Relaxed crystal structures

BiSbF (R-3m), relaxed in r2SCAN+rVV10:
{"group": "R-3m", "cell": {"a": 4.677, "c": 24.587}, "sites": [["Bi", "6c", 0, 0, 0.2343], ["Sb", "6c", 0, 0, 0.3735], ["F", "6c", 0, 0, 0.1432]]}

BiSbF (C2/m), relaxed in r2SCAN+rVV10:
{"group": "C2/m", "cell": {"a": 16.016, "b": 4.499, "c": 6.567, "beta": 130.33}, "sites": [["Bi", "4i", 0.1239, 0, 0.2228], ["Sb", "4i", 0.1739, 0, 0.857], ["F", "4i", 0.6129, 0, 0.1892]]}

BiSbF (P21/m), relaxed in r2SCAN+rVV10:
{"group": "P2_1/m", "cell": {"a": 4.573, "b": 4.493, "c": 15.172, "beta": 94.73}, "sites": [["Sb", "2e", 0.2096, 0.25, 0.0099], ["Bi", "2e", 0.2541, 0.25, 0.2058], ["Sb", "2e", 0.6949, 0.75, 0.2136], ["Bi", "2e", 0.7371, 0.75, 0.4081], ["F", "2e", 0.6857, 0.25, 0.4006], ["F", "2e", 0.246, 0.75, 0.4027]]}

BiSbF (P21/c), relaxed in r2SCAN+rVV10:
{"group": "P2_1/a", "cell": {"a": 7.5, "b": 4.291, "c": 27.968, "beta": 89.84}, "sites": [["Bi", "4e", 0.2799, 0.1106, 0.0641], ["F", "4e", 0.4909, 0.4959, 0.0571], ["F", "4e", 0.1744, 0.4532, 0.0156], ["F", "4e", 0.1685, 0.4713, 0.1074], ["Bi", "4e", 0.0091, -0.0082, 0.1867], ["Sb", "4e", 0.3413, 0.0066, 0.2441], ["Bi", "4e", 0.6717, -0.0016, 0.3344], ["Sb", "4e", 0.0037, 0.0013, 0.392], ["Sb", "4e", 0.3338, -0.0003, 0.4729]]}

BiSbF (P21/c), relaxed in r2SCAN+rVV10:
{"group": "P2_1/a", "cell": {"a": 7.474, "b": 4.334, "c": 55.128, "beta": 92.94}, "sites": [["Bi", "4e", 0.3156, 0.1019, 0.0322], ["F", "4e", 0.52, 0.5042, 0.0321], ["F", "4e", 0.1812, 0.4633, 0.0099], ["F", "4e", 0.2044, 0.4556, 0.056], ["Bi", "4e", 0.7537, 0.8886, 0.0972], ["F", "4e", 0.5437, 0.5018, 0.0936], ["F", "4e", 0.858, 0.5482, 0.0735], ["F", "4e", 0.8742, 0.5413, 0.1199], ["Bi", "4e", 0.0438, 0.0109, 0.1597], ["Sb", "4e", 0.7206, -0.0086, 0.1886], ["Bi", "4e", 0.4036, 0.0027, 0.2343], ["Sb", "4e", 0.0808, -0.0025, 0.2634], ["Bi", "4e", 0.7636, 0.0005, 0.3083], ["Sb", "4e", 0.4409, -0.0006, 0.3374], ["Bi", "4e", 0.1235, 0.0001, 0.3821], ["Sb", "4e", 0.801, -0.0001, 0.4113], ["Sb", "4e", 0.4823, 0, 0.4521], ["Sb", "4e", 0.1593, 0, 0.4795]]}

BiSbF (C2/m), relaxed in r2SCAN+rVV10:
{"group": "C2/m", "cell": {"a": 7.502, "b": 4.327, "c": 109.395, "beta": 90.29}, "sites": [["Bi", "4i", 0.009, 0, 0.1308], ["Bi", "4i", 0.0166, 0, 0.2418], ["Bi", "4i", 0.025, 0, 0.3533], ["Bi", "4i", 0.3142, 0, 0.7212], ["Bi", "4i", 0.3218, 0, 0.8322], ["Bi", "4i", 0.3398, 0, 0.0938], ["Bi", "4i", 0.3474, 0, 0.2048], ["Bi", "4i", 0.3551, 0, 0.3159], ["Bi", "4i", 0.3981, 0, 0.4176], ["Bi", "4i", 0.4079, 0, 0.4835], ["Bi", "4i", 0.4148, 0, 0.5495], ["Bi", "4i", 0.4356, 0, 0.6154], ["Sb", "4i", 0.0017, 0, 0.0242], ["Sb", "4i", 0.0054, 0, 0.0791], ["Sb", "4i", 0.0131, 0, 0.1902], ["Sb", "4i", 0.0209, 0, 0.3013], ["Sb", "4i", 0.3087, 0, 0.6612], ["Sb", "4i", 0.3177, 0, 0.7729], ["Sb", "4i", 0.3254, 0, 0.8839], ["Sb", "4i", 0.3293, 0, 0.9414], ["Sb", "4i", 0.3326, 0, 0.9897], ["Sb", "4i", 0.3364, 0, 0.0448], ["Sb", "4i", 0.3439, 0, 0.1532], ["Sb", "4i", 0.3515, 0, 0.2641], ["F", "4i", 0.0002, 0, 0.4835], ["F", "4i", 0.0071, 0, 0.5495], ["F", "4i", 0.0096, 0, 0.5823], ["F", "4i", 0.0173, 0, 0.6133], ["F", "4i", 0.3328, 0, 0.3962], ["F", "4i", 0.3394, 0, 0.3728], ["F", "4i", 0.3411, 0, 0.4391], ["F", "4i", 0.3446, 0, 0.462], ["F", "4i", 0.3487, 0, 0.505], ["F", "4i", 0.3512, 0, 0.528], ["F", "4i", 0.3569, 0, 0.5711], ["F", "4i", 0.3637, 0, 0.5942]]}

BiSbF (P-1), relaxed in r2SCAN+rVV10:
{"group": "P-1", "cell": {"a": 7.374, "b": 4.446, "c": 53.899, "alpha": 91.56, "beta": 93.18, "gamma": 90.12}, "sites": [["Bi", "2i", 0.7578, 0.5803, 0.0213], ["Bi", "2i", 0.2652, 0.081, 0.0406], ["Bi", "2i", 0.7834, 0.9512, 0.0851], ["Bi", "2i", 0.2944, 0.4918, 0.1017], ["F", "2i", 0.2496, 0.9335, 0.0008], ["F", "2i", 0.7738, 0.4462, 0.0611], ["F", "2i", 0.2779, 0.5747, 0.0618], ["F", "2i", 0.7898, 0.1297, 0.1219], ["F", "2i", 0.0775, 0.3951, 0.0204], ["F", "2i", 0.4396, 0.3939, 0.0203], ["F", "2i", 0.9544, 0.9026, 0.0415], ["F", "2i", 0.5804, 0.9033, 0.0415], ["F", "2i", 0.1128, 0.1402, 0.085], ["F", "2i", 0.4553, 0.1308, 0.0852], ["F", "2i", 0.9889, 0.6501, 0.1032], ["F", "2i", 0.5992, 0.6403, 0.1033], ["Bi", "2i", 0.3245, 0.1098, 0.1557], ["Bi", "2i", 0.8429, 0.615, 0.154], ["Sb", "2i", 0.0007, 0.1289, 0.1857], ["Sb", "2i", 0.5164, 0.6105, 0.1832], ["Bi", "2i", 0.6815, 0.1507, 0.23], ["Bi", "2i", 0.1874, 0.6492, 0.2299], ["Sb", "2i", 0.3569, 0.1591, 0.26], ["Sb", "2i", 0.8609, 0.6568, 0.259], ["Bi", "2i", 0.0339, 0.18, 0.3049], ["Bi", "2i", 0.5356, 0.6791, 0.3049], ["Sb", "2i", 0.7087, 0.1883, 0.3347], ["Sb", "2i", 0.2098, 0.6885, 0.3344], ["Bi", "2i", 0.3849, 0.2075, 0.3798], ["Bi", "2i", 0.8854, 0.7072, 0.3798], ["Sb", "2i", 0.0595, 0.2165, 0.4095], ["Sb", "2i", 0.5598, 0.7167, 0.4095], ["Sb", "2i", 0.737, 0.2332, 0.4512], ["Sb", "2i", 0.237, 0.7332, 0.4512], ["Sb", "2i", 0.4114, 0.2417, 0.4791], ["Sb", "2i", 0.9116, 0.7418, 0.4791]]}

BiSbF (P-1), relaxed in r2SCAN+rVV10:
{"group": "P-1", "cell": {"a": 4.514, "b": 4.384, "c": 83.131, "alpha": 90.07, "beta": 89.99, "gamma": 90.55}, "sites": [["Bi", "2i", 0.3527, 0.2861, 0.0156], ["F", "2i", 0.7501, 0.0546, 0.0062], ["F", "2i", 0.3255, 0.8205, 0.0273], ["F", "2i", -0.2846, 0.3655, 0.032], ["Bi", "2i", 0.6218, 0.7493, 0.0552], ["F", "2i", 0.1378, 0.7204, 0.06], ["F", "2i", 0.5566, 0.2629, 0.0622], ["F", "2i", 0.6328, 0.7545, 0.0802], ["Bi", "2i", 0.2915, 0.3814, 0.0958], ["F", "2i", 0.7472, 0.323, 0.1023], ["F", "2i", 0.2235, 0.87, 0.1021], ["F", "2i", 0.2507, 0.3796, 0.1204], ["Bi", "2i", -0.0897, -0.053, 0.1344], ["F", "2i", 0.4197, 0.914, 0.1399], ["F", "2i", 0.8201, 0.4356, 0.141], ["Sb", "2i", -0.0449, -0.0536, 0.1704], ["Bi", "2i", 0.4047, 0.4569, 0.1723], ["Sb", "2i", 0.3987, 0.452, 0.2078], ["Bi", "2i", 0.8494, -0.0388, 0.2112], ["Sb", "2i", 0.8441, -0.0379, 0.2471], ["Bi", "2i", 0.2943, 0.4711, 0.2505], ["Sb", "2i", 0.2995, 0.4701, 0.2863], ["Bi", "2i", 0.7503, -0.0215, 0.2894], ["Sb", "2i", 0.7559, -0.023, 0.3251], ["Bi", "2i", 0.2058, 0.4846, 0.3284], ["Sb", "2i", 0.212, 0.4832, 0.3641], ["Bi", "2i", 0.6608, -0.0103, 0.3675], ["Sb", "2i", 0.6643, -0.0113, 0.4033], ["Bi", "2i", 0.1115, 0.4939, 0.4063], ["Sb", "2i", 0.1178, 0.4918, 0.4423], ["Sb", "2i", 0.5459, -0.0032, 0.4448], ["Sb", "2i", 0.5645, -0.0045, 0.4797], ["Sb", "2i", -0.0073, 0.5006, 0.4825]]}

BiSbF (P1), relaxed in r2SCAN+rVV10:
{"group": "P1", "cell": {"a": 4.352, "b": 4.351, "c": 57.354, "alpha": 87.75, "beta": 92.29, "gamma": 119.26}, "sites": [["F", "1a", 0, 0, 0], ["Bi", "1a", 0.4081, 0.1218, 0.0287], ["Bi", "1a", 0.1211, 0.4077, 0.9713], ["F", "1a", 0.9065, 0.995, 0.0437], ["F", "1a", 0.9943, 0.9057, 0.9563], ["F", "1a", 0.2941, 0.6321, 0.0127], ["F", "1a", 0.6318, 0.2939, 0.9873], ["F", "1a", 0.278, 0.7015, 0.0563], ["F", "1a", 0.7005, 0.2768, 0.9437], ["Bi", "1a", 0.6809, 0.8244, 0.0863], ["Bi", "1a", 0.8228, 0.6795, 0.9137], ["F", "1a", 0.1781, 0.7177, 0.0996], ["F", "1a", 0.7163, 0.1766, 0.9004], ["F", "1a", 0.544, 0.3237, 0.0729], ["F", "1a", 0.3225, 0.5429, 0.9271], ["F", "1a", 0.5816, 0.5119, 0.119], ["F", "1a", 0.5092, 0.5792, 0.881], ["Bi", "1a", 0.9701, 0.2475, 0.1432], ["Sb", "1a", 0.3087, 0.8933, 0.1709], ["Bi", "1a", 0.664, 0.5508, 0.2128], ["Sb", "1a", 1.0063, 0.2023, 0.2407], ["Bi", "1a", 0.359, 0.8555, 0.2828], ["Sb", "1a", 0.7031, 0.5093, 0.3107], ["Bi", "1a", 1.0533, 0.1617, 0.3526], ["Sb", "1a", 0.3984, 0.8165, 0.3805], ["Bi", "1a", 0.7463, 0.4684, 0.4223], ["Sb", "1a", 1.0925, 0.1234, 0.4502], ["Sb", "1a", 0.4367, 0.777, 0.4891], ["Sb", "1a", 0.7828, 0.4329, 0.5153], ["Sb", "1a", 0.1263, 1.0857, 0.5543], ["Sb", "1a", 0.4728, 0.7419, 0.5805], ["Sb", "1a", 0.8156, 0.3943, 0.6192], ["Bi", "1a", 0.1629, 1.0502, 0.6471], ["Sb", "1a", 0.5067, 0.6992, 0.6891], ["Bi", "1a", 0.8544, 0.3561, 0.717], ["Sb", "1a", 0.1987, 1.0028, 0.7592], ["Bi", "1a", 0.5484, 0.6613, 0.7871], ["Sb", "1a", 0.8899, 0.3055, 0.8291], ["Bi", "1a", 0.2448, 0.9677, 0.8568]]}

BiSbF (P1), relaxed in r2SCAN+rVV10:
{"group": "P1", "cell": {"a": 4.353, "b": 4.353, "c": 110.691, "alpha": 90.95, "beta": 89.05, "gamma": 119.25}, "sites": [["F", "1a", 0.686, 0.686, 0], ["Bi", "1a", 0.0864, 0.8309, 0.0148], ["Bi", "1a", 0.8308, 0.0864, 0.9852], ["Bi", "1a", 0.344, 0.5772, 0.0443], ["Bi", "1a", 0.5771, 0.344, 0.9557], ["Bi", "1a", 0.5871, 0.3056, 0.074], ["Bi", "1a", 0.3054, 0.5869, 0.926], ["Bi", "1a", 0.8425, 0.0735, 0.1048], ["Bi", "1a", 0.0733, 0.8422, 0.8952], ["F", "1a", 0.5788, 0.7183, 0.0226], ["F", "1a", 0.7183, 0.5787, 0.9774], ["F", "1a", 0.8395, 0.4632, 0.0524], ["F", "1a", 0.4631, 0.8394, 0.9476], ["F", "1a", 0.0824, 0.2001, 0.0816], ["F", "1a", 0.1999, 0.0821, 0.9184], ["F", "1a", 0.9736, 0.3234, 0.0069], ["F", "1a", 0.3234, 0.9735, 0.9931], ["F", "1a", 0.2296, 0.0678, 0.0365], ["F", "1a", 0.0678, 0.2296, 0.9635], ["F", "1a", 0.4892, 0.817, 0.0657], ["F", "1a", 0.8169, 0.4892, 0.9343], ["F", "1a", 0.9413, 0.4309, 0.0296], ["F", "1a", 0.4309, 0.9413, 0.9704], ["F", "1a", 0.2038, 0.1759, 0.0591], ["F", "1a", 0.1758, 0.2037, 0.9409], ["F", "1a", 0.4455, 0.9143, 0.0885], ["F", "1a", 0.9138, 0.445, 0.9115], ["F", "1a", 0.313, 0.8311, 0.1113], ["F", "1a", 0.8306, 0.3126, 0.8887], ["F", "1a", 0.6628, 0.5027, 0.1016], ["F", "1a", 0.5023, 0.6624, 0.8984], ["F", "1a", 0.904, 0.1092, 0.1242], ["F", "1a", 0.1089, 0.9036, 0.8758], ["Bi", "1a", 0.2295, 0.7754, 0.1379], ["Sb", "1a", 0.5599, 0.4441, 0.1523], ["Bi", "1a", 0.8895, 0.1155, 0.174], ["Sb", "1a", 0.2203, 0.7844, 0.1884], ["Bi", "1a", 0.5504, 0.4547, 0.2101], ["Sb", "1a", 0.8811, 0.1238, 0.2245], ["Bi", "1a", 0.2118, 0.7935, 0.2461], ["Sb", "1a", 0.5425, 0.4628, 0.2604], ["Bi", "1a", 0.8728, 0.1327, 0.282], ["Sb", "1a", 0.2035, 0.802, 0.2963], ["Bi", "1a", 0.5339, 0.4718, 0.3179], ["Sb", "1a", 0.8646, 0.1411, 0.3323], ["Bi", "1a", 0.1949, 0.811, 0.354], ["Sb", "1a", 0.5256, 0.4803, 0.3683], ["Bi", "1a", 0.8558, 0.1502, 0.39], ["Sb", "1a", 0.1865, 0.8195, 0.4044], ["Bi", "1a", 0.5166, 0.4895, 0.4261], ["Sb", "1a", 0.8473, 0.1588, 0.4405], ["Sb", "1a", 0.1773, 0.8289, 0.4606], ["Sb", "1a", 0.5079, 0.4983, 0.4741], ["Sb", "1a", 0.8382, 0.168, 0.4943], ["Sb", "1a", 0.1687, 0.8374, 0.5078], ["Sb", "1a", 0.499, 0.5071, 0.528], ["Sb", "1a", 0.8295, 0.1766, 0.5416], ["Sb", "1a", 0.1598, 0.8463, 0.5618], ["Sb", "1a", 0.4904, 0.5157, 0.5753], ["Sb", "1a", 0.8203, 0.1857, 0.5954], ["Bi", "1a", 0.151, 0.855, 0.6098], ["Sb", "1a", 0.4809, 0.5249, 0.6315], ["Bi", "1a", 0.8116, 0.1942, 0.6459], ["Sb", "1a", 0.1416, 0.864, 0.6676], ["Bi", "1a", 0.4723, 0.5333, 0.6819], ["Sb", "1a", 0.8023, 0.203, 0.7036], ["Bi", "1a", 0.133, 0.8723, 0.718], ["Sb", "1a", 0.4629, 0.5421, 0.7395], ["Bi", "1a", 0.7937, 0.2113, 0.7539], ["Sb", "1a", 0.1239, 0.8808, 0.7754], ["Bi", "1a", 0.4548, 0.55, 0.7898], ["Sb", "1a", 0.7843, 0.2199, 0.8115], ["Bi", "1a", 0.1154, 0.8892, 0.826], ["Sb", "1a", 0.4439, 0.5596, 0.8477], ["Bi", "1a", 0.7752, 0.2292, 0.8621]]}

BiSbF (C2/m), relaxed in r2SCAN+rVV10:
{"group": "C2/m", "cell": {"a": 7.489, "b": 4.326, "c": 117.393, "beta": 89.07}, "sites": [["Bi", "4i", 0.4044, 0, 0.0154], ["F", "4i", 0.9973, 0, 0.0154], ["F", "4i", 0.6506, 0, 0.0047], ["F", "4i", 0.6436, 0, 0.0261], ["Bi", "4i", 0.5758, 0, 0.0462], ["F", "4i", 0.983, 0, 0.0461], ["F", "4i", 0.3371, 0, 0.0354], ["F", "4i", 0.329, 0, 0.0567], ["Bi", "4i", 0.3813, 0, 0.0769], ["F", "4i", 0.9744, 0, 0.077], ["F", "4i", 0.6295, 0, 0.0663], ["F", "4i", 0.6174, 0, 0.0879], ["Bi", "4i", 0.5425, 0, 0.1078], ["F", "4i", 0.9477, 0, 0.108], ["F", "4i", 0.3088, 0, 0.0966], ["F", "4i", 0.2847, 0, 0.1175], ["F", "4i", 0.5912, 0, 0.1282], ["Bi", "4i", 0.2545, 0, 0.1378], ["Sb", "4i", 0.916, 0, 0.1519], ["Bi", "4i", 0.5832, 0, 0.1714], ["Sb", "4i", 0.2446, 0, 0.1856], ["Bi", "4i", 0.909, 0, 0.2057], ["Sb", "4i", 0.5713, 0, 0.2196], ["Bi", "4i", 0.2336, 0, 0.2402], ["Sb", "4i", 0.8964, 0, 0.254], ["Bi", "4i", 0.5582, 0, 0.2745], ["Sb", "4i", 0.2212, 0, 0.2882], ["Bi", "4i", 0.8827, 0, 0.3089], ["Sb", "4i", 0.5457, 0, 0.3226], ["Bi", "4i", 0.2071, 0, 0.3434], ["Sb", "4i", 0.8702, 0, 0.3571], ["Bi", "4i", 0.5315, 0, 0.3779], ["Sb", "4i", 0.1947, 0, 0.3916], ["Bi", "4i", 0.8559, 0, 0.4125], ["Sb", "4i", 0.5191, 0, 0.4262], ["Sb", "4i", 0.1808, 0, 0.4453], ["Sb", "4i", 0.8441, 0, 0.4582], ["Sb", "4i", 0.5058, 0, 0.4774], ["Sb", "4i", 0.1692, 0, 0.4904]]}
